Relaxed crystal structures

Pb2As2S5 (P21), relaxed in r2SCAN+rVV10:
{"group": "P2_1", "cell": {"a": 7.911, "b": 25.776, "c": 8.39, "beta": 89.5}, "sites": [["Pb", "2a", 0.0198, 0, 0.372], ["Pb", "2a", 0.0268, 0.997, 0.865], ["Pb", "2a", 0.1901, 0.226, 0.3763], ["Pb", "2a", 0.2141, 0.2297, 0.9008], ["Pb", "2a", 0.322, 0.3749, 0.6374], ["Pb", "2a", 0.3354, 0.7564, 0.8569], ["Pb", "2a", 0.4622, 0.5981, 0.6158], ["Pb", "2a", 0.4901, 0.5965, 0.1071], ["As", "2a", 0.0489, 0.6432, 0.3295], ["As", "2a", 0.0587, 0.6351, 0.8692], ["As", "2a", 0.1116, 0.8539, 0.5445], ["As", "2a", 0.1109, 0.8642, 0.1266], ["As", "2a", 0.2996, 0.3479, 0.1348], ["As", "2a", 0.3655, 0.7356, 0.3818], ["As", "2a", 0.4398, 0.9618, 0.6136], ["As", "2a", 0.4528, 0.9522, 0.0515], ["S", "2a", 0.0437, 0.3018, 0.6144], ["S", "2a", 0.0612, 0.3003, 0.1369], ["S", "2a", 0.0778, 0.4156, 0.3954], ["S", "2a", 0.1066, 0.4199, 0.875], ["S", "2a", 0.0963, 0.1128, 0.899], ["S", "2a", 0.1102, 0.1108, 0.3221], ["S", "2a", 0.2088, 0.5741, 0.3671], ["S", "2a", 0.2238, 0.695, 0.1753], ["S", "2a", 0.2282, 0.6972, 0.5839], ["S", "2a", 0.2389, 0.5674, 0.8737], ["S", "2a", 0.2585, 0.8999, 0.3404], ["S", "2a", 0.2619, 0.9034, 0.9127], ["S", "2a", 0.2636, 0.0303, 0.6198], ["S", "2a", 0.2954, 0.0222, 0.102], ["S", "2a", 0.3959, 0.4834, 0.1657], ["S", "2a", 0.3928, 0.4868, 0.5845], ["S", "2a", 0.402, 0.1846, 0.6286], ["S", "2a", 0.4245, 0.1824, 0.1204], ["S", "2a", 0.4405, 0.3111, 0.9157], ["S", "2a", 0.4422, 0.3082, 0.343]]}

NaAsS2 (R-3), relaxed in r2SCAN+rVV10:
{"group": "R-3", "cell": {"a": 13.912, "c": 10.164}, "sites": [["Na", "18f", 0.0285, 0.4358, 0.1785], ["As", "18f", 0.0482, 0.8803, 0.807], ["S", "18f", 0.0207, 0.5845, 0.354], ["S", "18f", 0.0451, 0.882, 0.3002]]}
